Relaxed structures from a DFT study of Hf(NEtMe)4 adsorbed on TiN(111), with a full layer of O in the places of the next N, and H on one O in three

They can include metastable forms and reference structures, such as a clean host or a free molecule. Learned potentials proposed many of the starting structures, and made any amorphous part.

A slab (C12H39HfN67O42Ti84), relaxed in r2SCAN+rVV10 with the first 84 atoms held:
245
Lattice="13.6884 0 0 -6.8442 11.8545 0 0 0 34" pbc="T T F"
O 4.563 0 5
O 1.629 0.565 5
O 12.385 1.129 5
O 9.452 1.694 5
O 6.518 2.258 5
O 3.585 2.822 5
O 0.652 3.387 5
O -2.281 3.951 5
O 8.474 4.516 5
O 5.541 5.08 5
O 2.607 5.645 5
O -0.326 6.21 5
O -3.259 6.774 5
O 7.496 7.338 5
O 4.563 7.903 5
O 1.63 8.467 5
O -1.304 9.032 5
O -4.237 9.597 5
O 6.518 10.161 5
O 3.585 10.726 5
O 0.652 11.29 5
Ti 9.126 0 5.95
Ti 6.192 0.565 5.95
Ti 3.259 1.129 5.95
Ti 0.326 1.694 5.95
Ti 11.081 2.258 5.95
Ti 8.148 2.822 5.95
Ti 5.215 3.387 5.95
Ti 2.281 3.951 5.95
Ti -0.652 4.516 5.95
Ti 10.103 5.08 5.95
Ti 7.17 5.645 5.95
Ti 4.237 6.21 5.95
Ti 1.304 6.774 5.95
Ti -1.63 7.338 5.95
Ti -4.563 7.903 5.95
Ti 6.192 8.467 5.95
Ti 3.259 9.032 5.95
Ti 0.326 9.597 5.95
Ti -2.607 10.161 5.95
Ti -5.541 10.726 5.95
Ti 5.215 11.29 5.95
N 0 0 7.17
N 10.755 0.565 7.17
N 7.822 1.129 7.17
N 4.889 1.694 7.17
N 1.956 2.258 7.17
N -0.978 2.822 7.17
N 9.777 3.387 7.17
N 6.844 3.951 7.17
N 3.911 4.516 7.17
N 0.978 5.08 7.17
N -1.956 5.645 7.17
N 8.8 6.21 7.17
N 5.867 6.774 7.17
N 2.933 7.338 7.17
N 0 7.903 7.17
N -2.933 8.467 7.17
N 7.822 9.032 7.17
N 4.889 9.597 7.17
N 1.956 10.161 7.17
N -0.978 10.726 7.17
N -3.911 11.29 7.17
Ti 4.563 0 8.389
Ti 1.629 0.565 8.389
Ti 12.385 1.129 8.389
Ti 9.452 1.694 8.389
Ti 6.518 2.258 8.389
Ti 3.585 2.822 8.389
Ti 0.652 3.387 8.389
Ti -2.281 3.951 8.389
Ti 8.474 4.516 8.389
Ti 5.541 5.08 8.389
Ti 2.607 5.645 8.389
Ti -0.326 6.21 8.389
Ti -3.259 6.774 8.389
Ti 7.496 7.338 8.389
Ti 4.563 7.903 8.389
Ti 1.63 8.467 8.389
Ti -1.304 9.032 8.389
Ti -4.237 9.597 8.389
Ti 6.518 10.161 8.389
Ti 3.585 10.726 8.389
Ti 0.652 11.29 8.389
N 9.126 0.001 9.61
N 6.198 0.564 9.611
N 3.26 1.125 9.615
N 0.326 1.695 9.614
N 11.088 2.258 9.613
N 8.149 2.82 9.609
N 5.214 3.388 9.615
N 2.288 3.951 9.613
N -0.65 4.51 9.613
N 10.102 5.083 9.612
N 7.179 5.646 9.612
N 4.238 6.204 9.612
N 1.3 6.774 9.613
N -1.624 7.338 9.613
N -4.559 7.903 9.612
N 6.194 8.466 9.611
N 3.266 9.03 9.611
N 0.328 9.593 9.614
N -2.609 10.165 9.614
N -5.538 10.727 9.613
N 5.217 11.285 9.614
Ti 10.765 0.559 10.829
Ti 7.827 1.129 10.85
Ti 4.891 1.686 10.833
Ti 1.96 2.257 10.841
Ti 9.785 3.39 10.828
Ti 6.852 3.957 10.832
Ti 0.982 5.074 10.836
Ti -1.952 5.642 10.836
Ti 8.807 6.215 10.847
Ti 5.871 6.768 10.831
Ti 2.933 7.333 10.833
Ti -2.924 8.468 10.836
Ti 7.827 9.031 10.836
Ti 4.899 9.592 10.846
Ti 1.969 10.154 10.83
Ti -0.98 10.724 10.833
Ti -3.916 11.286 10.846
Ti -6.839 11.852 10.842
Ti -0.977 2.819 10.86
Ti 3.916 4.512 10.855
Ti 0.006 7.905 10.854
N 4.574 0.001 12.077
N 1.646 0.552 12.073
N 12.39 1.135 12.07
N 9.45 1.69 12.051
N 6.526 2.247 12.058
N 3.592 2.831 12.07
N 0.642 3.379 12.071
N -2.27 3.944 12.066
N 8.479 4.515 12.069
N 5.532 5.075 12.065
N 2.619 5.632 12.07
N -0.321 6.218 12.07
N -3.27 6.767 12.066
N 7.511 7.324 12.063
N 4.567 7.912 12.061
N 1.62 8.459 12.064
N -1.291 9.023 12.068
N -4.228 9.612 12.07
N 6.508 10.158 12.068
N 3.591 10.724 12.069
N 0.654 11.297 12.057
Ti 3.288 1.204 13.248
Ti 11.009 2.232 13.237
Ti 5.281 3.332 13.241
Ti -0.634 4.589 13.248
Ti 10.159 5.015 13.24
Ti 7.095 5.612 13.245
Ti 4.259 6.289 13.247
Ti 1.371 6.718 13.249
Ti -1.712 7.313 13.248
Ti -4.543 7.985 13.242
Ti 6.262 8.411 13.232
Ti 3.179 9.006 13.236
Ti 0.344 9.674 13.238
Ti -2.534 10.117 13.246
Ti 5.221 11.369 13.245
Ti 6.194 0.564 13.313
Ti 0.39 1.638 13.252
Ti 8.151 2.835 13.265
Ti 2.203 3.921 13.252
Ti -5.622 10.699 13.256
Ti 2.296 11.844 13.268
O 10.745 0.577 14.31
O 7.846 1.128 14.284
O 4.904 1.688 14.282
O 1.969 2.252 14.273
O 9.781 3.376 14.3
O 6.854 3.949 14.273
O 0.98 5.075 14.285
O -1.957 5.648 14.261
O 5.876 6.77 14.272
O 2.941 7.339 14.273
O -2.926 8.47 14.273
O 7.825 9.026 14.276
O 1.972 10.16 14.268
O -0.964 10.728 14.282
O 6.843 11.852 14.288
O -0.984 2.808 14.384
O 3.916 4.513 14.381
O 8.804 6.21 14.382
O 0.004 7.901 14.38
O 4.891 9.567 14.36
O -3.906 11.286 14.385
H -1.035 2.743 15.348
H 3.913 4.514 15.342
H 8.789 6.269 15.342
H 0.004 7.906 15.342
H 4.896 9.447 15.313
H -3.897 11.28 15.346
H 8.657 1.408 15.862
H 4.166 11.407 16.247
H -1.045 4.7 16.342
H 1.413 10.803 16.263
H 7.235 3.139 16.425
H 10.919 4.455 16.355
H 0.851 3.448 16.482
H 8.893 3.68 16.592
H 5.787 10.838 16.577
H 0.564 1.719 16.698
H 6.685 0.823 16.811
N 8.632 1.6 16.883
C 8.148 2.999 17.009
C -1.881 4.419 16.988
C 4.796 10.956 17.032
C 0.741 2.659 17.229
H 4.368 9.963 17.255
C 1.191 11.075 17.297
C 7.594 0.664 17.401
N -1.702 3.093 17.565
H 0.39 10.423 17.651
H 1.696 2.572 17.753
H -1.962 5.187 17.769
Hf 10.639 1.627 17.902
H 2.077 10.873 17.907
H 7.968 3.222 18.062
C -0.388 2.95 18.208
N 4.827 11.796 18.214
H 7.184 10.258 18.273
H 7.385 0.951 18.436
H 0.684 0.074 18.726
H -0.172 3.871 18.769
H -0.442 2.145 18.951
C 7.041 11.008 19.052
H 9.893 4.672 19.169
C 5.561 11.249 19.336
H 5.099 10.299 19.652
N 9.964 1.977 19.776
H 2.628 11.769 19.805
H -2.213 4.331 19.869
H -6.145 10.65 19.953
C 10.412 4.408 20.093
H 12.302 0.088 20.176
C 9.408 0.801 20.439
H 8.353 0.952 20.706
C 9.88 3.116 20.674
H 10.267 5.223 20.804
H 8.826 3.256 20.966
H 9.952 0.578 21.368
H 10.417 2.884 21.608

A slab (C12H39HfN67O42Ti84), relaxed in r2SCAN+rVV10 with the first 84 atoms held:
245
Lattice="13.6884 0 0 -6.8442 11.8545 0 0 0 34" pbc="T T F"
O 4.563 0 5
O 1.629 0.565 5
O 12.385 1.129 5
O 9.452 1.694 5
O 6.518 2.258 5
O 3.585 2.822 5
O 0.652 3.387 5
O -2.281 3.951 5
O 8.474 4.516 5
O 5.541 5.08 5
O 2.607 5.645 5
O -0.326 6.21 5
O -3.259 6.774 5
O 7.496 7.338 5
O 4.563 7.903 5
O 1.63 8.467 5
O -1.304 9.032 5
O -4.237 9.597 5
O 6.518 10.161 5
O 3.585 10.726 5
O 0.652 11.29 5
Ti 9.126 0 5.95
Ti 6.192 0.565 5.95
Ti 3.259 1.129 5.95
Ti 0.326 1.694 5.95
Ti 11.081 2.258 5.95
Ti 8.148 2.822 5.95
Ti 5.215 3.387 5.95
Ti 2.281 3.951 5.95
Ti -0.652 4.516 5.95
Ti 10.103 5.08 5.95
Ti 7.17 5.645 5.95
Ti 4.237 6.21 5.95
Ti 1.304 6.774 5.95
Ti -1.63 7.338 5.95
Ti -4.563 7.903 5.95
Ti 6.192 8.467 5.95
Ti 3.259 9.032 5.95
Ti 0.326 9.597 5.95
Ti -2.607 10.161 5.95
Ti -5.541 10.726 5.95
Ti 5.215 11.29 5.95
N 0 0 7.17
N 10.755 0.565 7.17
N 7.822 1.129 7.17
N 4.889 1.694 7.17
N 1.956 2.258 7.17
N -0.978 2.822 7.17
N 9.777 3.387 7.17
N 6.844 3.951 7.17
N 3.911 4.516 7.17
N 0.978 5.08 7.17
N -1.956 5.645 7.17
N 8.8 6.21 7.17
N 5.867 6.774 7.17
N 2.933 7.338 7.17
N 0 7.903 7.17
N -2.933 8.467 7.17
N 7.822 9.032 7.17
N 4.889 9.597 7.17
N 1.956 10.161 7.17
N -0.978 10.726 7.17
N -3.911 11.29 7.17
Ti 4.563 0 8.389
Ti 1.629 0.565 8.389
Ti 12.385 1.129 8.389
Ti 9.452 1.694 8.389
Ti 6.518 2.258 8.389
Ti 3.585 2.822 8.389
Ti 0.652 3.387 8.389
Ti -2.281 3.951 8.389
Ti 8.474 4.516 8.389
Ti 5.541 5.08 8.389
Ti 2.607 5.645 8.389
Ti -0.326 6.21 8.389
Ti -3.259 6.774 8.389
Ti 7.496 7.338 8.389
Ti 4.563 7.903 8.389
Ti 1.63 8.467 8.389
Ti -1.304 9.032 8.389
Ti -4.237 9.597 8.389
Ti 6.518 10.161 8.389
Ti 3.585 10.726 8.389
Ti 0.652 11.29 8.389
N 9.124 0.002 9.614
N 6.2 0.564 9.614
N 3.262 1.125 9.612
N 0.325 1.694 9.612
N 11.088 2.256 9.613
N 8.151 2.822 9.612
N 5.217 3.387 9.611
N 2.289 3.953 9.614
N -0.65 4.512 9.613
N 10.1 5.082 9.612
N 7.174 5.645 9.613
N 4.239 6.205 9.614
N 1.304 6.775 9.611
N -1.624 7.338 9.61
N 9.125 7.899 9.612
N 6.193 8.469 9.615
N 3.266 9.032 9.616
N 0.328 9.593 9.609
N -2.609 10.162 9.613
N -5.534 10.726 9.613
N 5.217 11.284 9.612
Ti 10.759 0.558 10.835
Ti 7.829 1.135 10.844
Ti 4.896 1.694 10.835
Ti 1.959 2.257 10.833
Ti 9.786 3.384 10.837
Ti 6.848 3.951 10.838
Ti 3.924 4.508 10.845
Ti 0.987 5.075 10.832
Ti -1.958 5.64 10.828
Ti 8.8 6.208 10.849
Ti 5.871 6.772 10.839
Ti 2.942 7.332 10.833
Ti -2.936 8.462 10.829
Ti 7.83 9.032 10.842
Ti 1.96 10.163 10.832
Ti -0.971 10.728 10.829
Ti -6.84 11.85 10.834
Ti -0.97 2.823 10.854
Ti 0.003 7.902 10.852
Ti 4.892 9.593 10.858
Ti -3.904 11.288 10.855
N 1.643 0.553 12.065
N 12.391 1.137 12.068
N 9.441 1.682 12.065
N 6.532 2.244 12.067
N 3.591 2.842 12.066
N 0.644 3.382 12.068
N -2.267 3.94 12.066
N 8.481 4.528 12.067
N 5.532 5.078 12.071
N 2.608 5.646 12.074
N -0.316 6.21 12.054
N -3.257 6.772 12.065
N 7.512 7.327 12.07
N 4.569 7.913 12.072
N 1.624 8.461 12.06
N -1.294 9.029 12.052
N -4.231 9.607 12.069
N 6.51 10.154 12.071
N 3.598 10.713 12.07
N 0.654 11.284 12.072
N -2.288 11.848 12.063
Ti 6.118 0.528 13.244
Ti 3.283 1.216 13.234
Ti 0.397 1.638 13.242
Ti 11.004 2.225 13.243
Ti 8.165 2.899 13.241
Ti 5.282 3.333 13.246
Ti 2.202 3.931 13.247
Ti -0.639 4.596 13.244
Ti 10.172 5.038 13.235
Ti 4.247 6.29 13.249
Ti -4.534 7.973 13.244
Ti 6.261 8.41 13.25
Ti 3.18 9.002 13.25
Ti -2.545 10.1 13.235
Ti 2.342 11.792 13.246
Ti 7.099 5.618 13.256
Ti 1.31 6.772 13.298
Ti -1.643 7.328 13.251
Ti 0.332 9.599 13.292
Ti -5.617 10.695 13.251
Ti 5.234 11.368 13.252
O 10.758 0.559 14.274
O 4.897 1.686 14.272
O 1.963 2.257 14.271
O 9.788 3.377 14.256
O 6.858 3.948 14.284
O 0.984 5.081 14.278
O -1.952 5.65 14.297
O 5.868 6.771 14.275
O 2.932 7.33 14.281
O -0.01 7.899 14.284
O -2.913 8.448 14.308
O 7.836 9.026 14.283
O 1.952 10.157 14.28
O -0.975 10.717 14.275
O -6.835 11.853 14.28
O 7.826 1.125 14.38
O -0.974 2.815 14.382
O 3.917 4.512 14.382
O 8.817 6.213 14.385
O 4.893 9.591 14.384
O -3.902 11.307 14.362
H 7.825 1.125 15.341
H -0.954 2.752 15.341
H 3.923 4.503 15.344
H 4.887 9.588 15.345
H -3.896 11.41 15.318
H 8.871 6.261 15.351
H -0.856 7.762 15.881
H -3.338 9.381 16.233
H 8.972 4.298 16.305
H -0.602 10.238 16.341
H 10.69 4.576 16.387
H 0.657 6.109 16.432
H 7.002 5.442 16.5
H -0.974 5.481 16.527
H -4.954 9.943 16.581
H 7.235 7.183 16.697
H 1.069 8.443 16.847
N -0.831 7.557 16.898
C 9.777 4.588 16.985
C -0.278 6.182 16.992
C -3.954 9.851 17.021
C 7.091 6.243 17.238
H -3.532 10.856 17.201
C 0.152 8.537 17.44
C -0.371 9.955 17.37
N 9.552 5.903 17.57
H 0.389 10.643 17.747
H 9.846 3.814 17.761
H 6.137 6.305 17.768
Hf -2.84 7.412 17.916
H -0.114 5.932 18.041
H -1.271 10.091 17.979
C 8.233 5.996 18.214
N -3.939 9.052 18.232
H 7.345 10.514 18.287
H 0.377 8.237 18.468
H 8.053 5.067 18.774
H 7.064 8.846 18.789
H 8.258 6.802 18.957
H -1.979 4.388 19.145
C 7.525 9.79 19.083
C -4.672 9.607 19.349
H -4.237 10.581 19.631
N -2.152 7.07 19.787
H -1.745 9.15 19.845
H 10.118 4.655 19.856
H 7.025 10.156 19.983
C -2.504 4.619 20.074
H -4.532 8.94 20.206
C -1.646 8.258 20.467
C -2.023 5.923 20.67
H -0.586 8.148 20.734
H 11.366 3.801 20.773
H -0.964 5.822 20.96
H -2.201 8.446 21.397
H -2.567 6.123 21.607

A slab (C12H39HfN67O42Ti84), relaxed in r2SCAN+rVV10 with the first 84 atoms held:
245
Lattice="13.6884 0 0 -6.8442 11.8545 0 0 0 34" pbc="T T F"
O 4.563 0 5
O 1.629 0.565 5
O 12.385 1.129 5
O 9.452 1.694 5
O 6.518 2.258 5
O 3.585 2.822 5
O 0.652 3.387 5
O -2.281 3.951 5
O 8.474 4.516 5
O 5.541 5.08 5
O 2.607 5.645 5
O -0.326 6.21 5
O -3.259 6.774 5
O 7.496 7.338 5
O 4.563 7.903 5
O 1.63 8.467 5
O -1.304 9.032 5
O -4.237 9.597 5
O 6.518 10.161 5
O 3.585 10.726 5
O 0.652 11.29 5
Ti 9.126 0 5.95
Ti 6.192 0.565 5.95
Ti 3.259 1.129 5.95
Ti 0.326 1.694 5.95
Ti 11.081 2.258 5.95
Ti 8.148 2.822 5.95
Ti 5.215 3.387 5.95
Ti 2.281 3.951 5.95
Ti -0.652 4.516 5.95
Ti 10.103 5.08 5.95
Ti 7.17 5.645 5.95
Ti 4.237 6.21 5.95
Ti 1.304 6.774 5.95
Ti -1.63 7.338 5.95
Ti -4.563 7.903 5.95
Ti 6.192 8.467 5.95
Ti 3.259 9.032 5.95
Ti 0.326 9.597 5.95
Ti -2.607 10.161 5.95
Ti -5.541 10.726 5.95
Ti 5.215 11.29 5.95
N 0 0 7.17
N 10.755 0.565 7.17
N 7.822 1.129 7.17
N 4.889 1.694 7.17
N 1.956 2.258 7.17
N -0.978 2.822 7.17
N 9.777 3.387 7.17
N 6.844 3.951 7.17
N 3.911 4.516 7.17
N 0.978 5.08 7.17
N -1.956 5.645 7.17
N 8.8 6.21 7.17
N 5.867 6.774 7.17
N 2.933 7.338 7.17
N 0 7.903 7.17
N -2.933 8.467 7.17
N 7.822 9.032 7.17
N 4.889 9.597 7.17
N 1.956 10.161 7.17
N -0.978 10.726 7.17
N -3.911 11.29 7.17
Ti 4.563 0 8.389
Ti 1.629 0.565 8.389
Ti 12.385 1.129 8.389
Ti 9.452 1.694 8.389
Ti 6.518 2.258 8.389
Ti 3.585 2.822 8.389
Ti 0.652 3.387 8.389
Ti -2.281 3.951 8.389
Ti 8.474 4.516 8.389
Ti 5.541 5.08 8.389
Ti 2.607 5.645 8.389
Ti -0.326 6.21 8.389
Ti -3.259 6.774 8.389
Ti 7.496 7.338 8.389
Ti 4.563 7.903 8.389
Ti 1.63 8.467 8.389
Ti -1.304 9.032 8.389
Ti -4.237 9.597 8.389
Ti 6.518 10.161 8.389
Ti 3.585 10.726 8.389
Ti 0.652 11.29 8.389
N 9.127 0.001 9.611
N 6.199 0.564 9.611
N 3.262 1.125 9.613
N 0.327 1.695 9.613
N 11.087 2.258 9.614
N 8.15 2.82 9.61
N 5.214 3.389 9.614
N 2.289 3.952 9.613
N -0.649 4.512 9.611
N 10.102 5.083 9.613
N 7.177 5.645 9.615
N 4.238 6.205 9.613
N 1.303 6.776 9.612
N -1.623 7.338 9.613
N -4.561 7.902 9.61
N 6.193 8.466 9.611
N 3.266 9.032 9.614
N 0.329 9.593 9.613
N -2.609 10.163 9.613
N -5.537 10.726 9.612
N 5.217 11.284 9.613
Ti 0.004 -0.001 10.838
Ti 10.767 0.557 10.832
Ti 4.89 1.688 10.833
Ti 1.964 2.257 10.835
Ti 9.783 3.392 10.829
Ti 6.851 3.954 10.834
Ti 0.985 5.078 10.833
Ti -1.952 5.641 10.835
Ti 8.807 6.216 10.846
Ti 5.87 6.771 10.838
Ti 2.935 7.338 10.839
Ti -2.929 8.464 10.834
Ti 7.826 9.03 10.835
Ti 4.9 9.589 10.847
Ti 1.966 10.156 10.833
Ti -0.979 10.723 10.828
Ti -3.912 11.289 10.846
Ti 7.828 1.128 10.852
Ti -0.975 2.821 10.856
Ti 3.919 4.514 10.858
Ti 0.007 7.903 10.854
N 4.568 -0.001 12.07
N 1.649 0.553 12.067
N 12.393 1.138 12.067
N 9.449 1.689 12.057
N 6.53 2.252 12.058
N 3.592 2.832 12.071
N 0.646 3.382 12.066
N -2.268 3.942 12.066
N 8.477 4.513 12.073
N 5.533 5.075 12.071
N 2.621 5.634 12.07
N -0.32 6.222 12.066
N -3.271 6.765 12.066
N 7.509 7.324 12.068
N 4.568 7.916 12.069
N 1.622 8.462 12.067
N -1.292 9.021 12.063
N -4.23 9.607 12.065
N 6.507 10.156 12.066
N 3.587 10.725 12.073
N 0.66 11.295 12.056
Ti 0.396 1.636 13.239
Ti 11.009 2.227 13.236
Ti 5.282 3.329 13.245
Ti -0.634 4.6 13.242
Ti 10.164 5.019 13.242
Ti 1.37 6.719 13.246
Ti -1.711 7.31 13.246
Ti -4.545 7.982 13.246
Ti 6.259 8.413 13.244
Ti 3.183 9.011 13.244
Ti 0.345 9.674 13.239
Ti -2.538 10.111 13.239
Ti -5.616 10.695 13.244
Ti 5.223 11.369 13.244
Ti 6.187 0.56 13.27
Ti 3.29 1.206 13.251
Ti 8.15 2.832 13.289
Ti 2.204 3.921 13.251
Ti 7.096 5.608 13.25
Ti 4.258 6.292 13.25
Ti 2.295 11.847 13.289
O 10.758 0.561 14.289
O 7.84 1.128 14.296
O 4.905 1.684 14.289
O 1.966 2.252 14.276
O 9.777 3.382 14.277
O 6.856 3.943 14.285
O 0.983 5.078 14.276
O -1.953 5.638 14.274
O 5.876 6.77 14.277
O 2.937 7.342 14.281
O -2.926 8.469 14.273
O 7.828 9.029 14.277
O 1.957 10.165 14.289
O -0.976 10.715 14.263
O -6.839 11.85 14.273
O -0.96 2.83 14.372
O 3.916 4.514 14.382
O 8.806 6.208 14.38
O -0.003 7.898 14.375
O 4.896 9.592 14.383
O -3.906 11.285 14.381
H -0.894 2.873 15.33
H 3.902 4.524 15.343
H 8.811 6.228 15.341
H -0.018 7.886 15.337
H 4.932 9.57 15.344
H -3.923 11.271 15.342
H 8.009 1.218 16.046
H 12.568 0.93 16.102
H 5.891 0.401 16.179
H 10.747 2.83 16.156
H 1.893 8.06 16.345
H 0.317 11.068 16.325
H 6.203 2.579 16.614
H 2.761 10.322 16.555
C 6.658 0.021 16.858
N 7.67 1.113 17.032
C 12.472 0.883 17.192
C 10.843 2.668 17.233
H 7.725 3.22 17.231
H 0.709 9.061 17.23
H 5.273 10.616 17.22
C 7.007 2.407 17.334
C 1.701 8.604 17.272
H 6.974 11.067 17.28
H 3.763 9.151 17.417
C 2.786 9.662 17.44
N 11.136 1.281 17.586
H -0.493 1.599 17.618
H 11.598 3.354 17.644
C 5.979 11.334 17.638
H 9.884 2.994 17.677
H -1.575 10.621 17.861
H 1.713 7.885 18.093
C -0.826 11.368 18.132
Hf 9.442 0.598 18.35
H 6.606 2.405 18.348
H 5.505 0.302 18.687
N 2.694 10.473 18.655
H 5.949 11.234 18.727
H -0.103 10.875 18.788
H 11.669 2.874 19.769
H 3.763 9.115 19.861
C 2.84 9.712 19.878
H 2.006 9.021 20.045
H 7.365 0.573 20.082
N 9.302 1.417 20.189
H 12.031 1.32 20.516
C 11.578 2.298 20.689
H 2.892 10.389 20.733
C 7.991 1.158 20.765
H 7.445 2.087 20.982
C 10.132 2.158 21.121
H 9.698 3.156 21.293
H -1.541 2.809 21.466
H 8.064 0.586 21.7
H 10.098 1.648 22.097

A slab (C12H39HfN67O42Ti84), relaxed in r2SCAN+rVV10 with the first 84 atoms held:
245
Lattice="13.6884 0 0 -6.8442 11.8545 0 0 0 34" pbc="T T F"
O 4.563 0 5
O 1.629 0.565 5
O 12.385 1.129 5
O 9.452 1.694 5
O 6.518 2.258 5
O 3.585 2.822 5
O 0.652 3.387 5
O -2.281 3.951 5
O 8.474 4.516 5
O 5.541 5.08 5
O 2.607 5.645 5
O -0.326 6.21 5
O -3.259 6.774 5
O 7.496 7.338 5
O 4.563 7.903 5
O 1.63 8.467 5
O -1.304 9.032 5
O -4.237 9.597 5
O 6.518 10.161 5
O 3.585 10.726 5
O 0.652 11.29 5
Ti 9.126 0 5.95
Ti 6.192 0.565 5.95
Ti 3.259 1.129 5.95
Ti 0.326 1.694 5.95
Ti 11.081 2.258 5.95
Ti 8.148 2.822 5.95
Ti 5.215 3.387 5.95
Ti 2.281 3.951 5.95
Ti -0.652 4.516 5.95
Ti 10.103 5.08 5.95
Ti 7.17 5.645 5.95
Ti 4.237 6.21 5.95
Ti 1.304 6.774 5.95
Ti -1.63 7.338 5.95
Ti -4.563 7.903 5.95
Ti 6.192 8.467 5.95
Ti 3.259 9.032 5.95
Ti 0.326 9.597 5.95
Ti -2.607 10.161 5.95
Ti -5.541 10.726 5.95
Ti 5.215 11.29 5.95
N 0 0 7.17
N 10.755 0.565 7.17
N 7.822 1.129 7.17
N 4.889 1.694 7.17
N 1.956 2.258 7.17
N -0.978 2.822 7.17
N 9.777 3.387 7.17
N 6.844 3.951 7.17
N 3.911 4.516 7.17
N 0.978 5.08 7.17
N -1.956 5.645 7.17
N 8.8 6.21 7.17
N 5.867 6.774 7.17
N 2.933 7.338 7.17
N 0 7.903 7.17
N -2.933 8.467 7.17
N 7.822 9.032 7.17
N 4.889 9.597 7.17
N 1.956 10.161 7.17
N -0.978 10.726 7.17
N -3.911 11.29 7.17
Ti 4.563 0 8.389
Ti 1.629 0.565 8.389
Ti 12.385 1.129 8.389
Ti 9.452 1.694 8.389
Ti 6.518 2.258 8.389
Ti 3.585 2.822 8.389
Ti 0.652 3.387 8.389
Ti -2.281 3.951 8.389
Ti 8.474 4.516 8.389
Ti 5.541 5.08 8.389
Ti 2.607 5.645 8.389
Ti -0.326 6.21 8.389
Ti -3.259 6.774 8.389
Ti 7.496 7.338 8.389
Ti 4.563 7.903 8.389
Ti 1.63 8.467 8.389
Ti -1.304 9.032 8.389
Ti -4.237 9.597 8.389
Ti 6.518 10.161 8.389
Ti 3.585 10.726 8.389
Ti 0.652 11.29 8.389
N 9.125 0.002 9.614
N 6.199 0.564 9.615
N 3.261 1.126 9.611
N 0.327 1.691 9.614
N 11.09 2.26 9.614
N 8.15 2.819 9.614
N 5.21 3.389 9.613
N 2.284 3.949 9.615
N -0.65 4.515 9.615
N 10.104 5.081 9.611
N 7.175 5.643 9.608
N 4.241 6.208 9.614
N 1.307 6.773 9.615
N -1.627 7.34 9.616
N -4.56 7.901 9.612
N 6.193 8.468 9.613
N 3.265 9.032 9.612
N 0.328 9.589 9.613
N -2.605 10.164 9.609
N -5.535 10.725 9.613
N 5.215 11.288 9.609
Ti 10.761 0.572 10.835
Ti 4.894 1.695 10.832
Ti 1.959 2.262 10.835
Ti -0.961 2.818 10.846
Ti 9.787 3.382 10.83
Ti 6.837 3.946 10.83
Ti 3.911 4.523 10.846
Ti 0.983 5.079 10.845
Ti -1.946 5.638 10.831
Ti 5.878 6.77 10.836
Ti 2.933 7.335 10.833
Ti 0.003 7.893 10.847
Ti -2.93 8.473 10.837
Ti 7.827 9.032 10.817
Ti 1.958 10.155 10.834
Ti -0.964 10.719 10.833
Ti 6.846 11.848 10.836
Ti 7.827 1.129 10.858
Ti 8.802 6.215 10.854
Ti 4.899 9.595 10.853
Ti -3.909 11.283 10.857
N 1.64 0.557 12.056
N 12.388 1.134 12.07
N 9.442 1.689 12.068
N 6.53 2.246 12.068
N 3.589 2.821 12.074
N 0.637 3.377 12.073
N -2.281 3.95 12.074
N 8.48 4.522 12.052
N 5.538 5.077 12.069
N 2.627 5.632 12.075
N -0.321 6.227 12.073
N -3.262 6.768 12.054
N 7.498 7.343 12.056
N 4.569 7.909 12.056
N 1.633 8.466 12.075
N -1.295 9.029 12.071
N -4.236 9.59 12.06
N 6.53 10.156 12.059
N 3.595 10.716 12.055
N 0.659 11.3 12.07
N -2.286 11.849 12.056
Ti 6.114 0.535 13.25
Ti 0.378 1.626 13.244
Ti 11.004 2.23 13.246
Ti 8.165 2.904 13.241
Ti 5.279 3.333 13.241
Ti 2.2 3.913 13.248
Ti -0.638 4.602 13.244
Ti 1.379 6.721 13.245
Ti -1.71 7.323 13.248
Ti -4.547 7.912 13.234
Ti 6.2 8.44 13.232
Ti 0.344 9.673 13.246
Ti -5.547 10.735 13.236
Ti 5.222 11.32 13.249
Ti 2.35 11.799 13.245
Ti 3.271 1.145 13.284
Ti 10.115 5.071 13.294
Ti 7.145 5.631 13.257
Ti 4.273 6.285 13.252
Ti 3.236 9.027 13.285
Ti -2.583 10.145 13.266
O 8.79 6.201 14.24
O 10.769 0.56 14.276
O 4.891 1.692 14.279
O 1.961 2.244 14.279
O 9.784 3.391 14.28
O 6.846 3.955 14.274
O 0.983 5.078 14.276
O -1.961 5.646 14.279
O 5.895 6.778 14.304
O 2.952 7.341 14.282
O -2.936 8.477 14.289
O 4.901 9.597 14.258
O 1.967 10.155 14.282
O -0.974 10.716 14.279
O -3.896 11.284 14.273
O 6.841 11.819 14.303
O 7.827 1.127 14.38
O -0.974 2.823 14.384
O 3.913 4.511 14.383
O 0.006 7.898 14.384
O 7.849 9.025 14.602
H 7.825 1.127 15.341
H -0.99 2.871 15.343
H 3.9 4.488 15.344
H 0.028 7.884 15.345
H 8.289 6.783 15.624
H 5.372 9.65 15.59
H -4.208 11.004 15.718
H 0.632 0.376 16.322
H -3.343 7.498 16.251
H 2.17 1.194 16.385
H 8.257 4.292 16.378
H -2.203 9.621 16.375
H 10.05 5.802 16.537
H 3.764 8.583 16.514
N 8.333 7.044 16.639
H 5.176 7.578 16.599
Hf 7.732 9.215 16.644
H 5.46 11.738 16.607
H 6.51 6.064 16.676
N 5.567 9.634 16.674
H 3.909 10.928 16.72
N -4.554 10.963 16.738
C 1.577 0.411 16.864
C -3.906 6.803 16.875
C 4.714 8.462 17.046
C 4.94 10.91 17.087
H 4.056 0.094 17.231
C 7.41 6.065 17.295
C 7.947 4.644 17.363
C -2.409 9.846 17.424
C -3.316 11.045 17.56
H 7.145 3.99 17.71
H 1.424 0.653 17.915
H -3.633 6.925 17.918
H -2.839 8.97 17.907
H -1.456 10.061 17.911
H 8.782 4.551 18.059
H 4.948 11.033 18.169
H 7.142 6.432 18.287
C 4.489 8.284 18.531
H 7.1 10.881 18.48
H -3.614 11.195 18.602
H 3.908 7.376 18.698
N 7.924 8.942 18.698
H 3.925 9.114 18.959
H 5.434 8.191 19.064
H 8.884 7.199 19.296
C 7.428 10.187 19.262
C 8.511 8.119 19.74
H -5.491 10.716 19.844
H 6.551 10.047 19.907
H -4.301 8.639 20.165
H 6.717 7.171 20.531
C 7.581 7.733 20.891
H 7.216 8.601 21.441
H 8.121 7.101 21.598
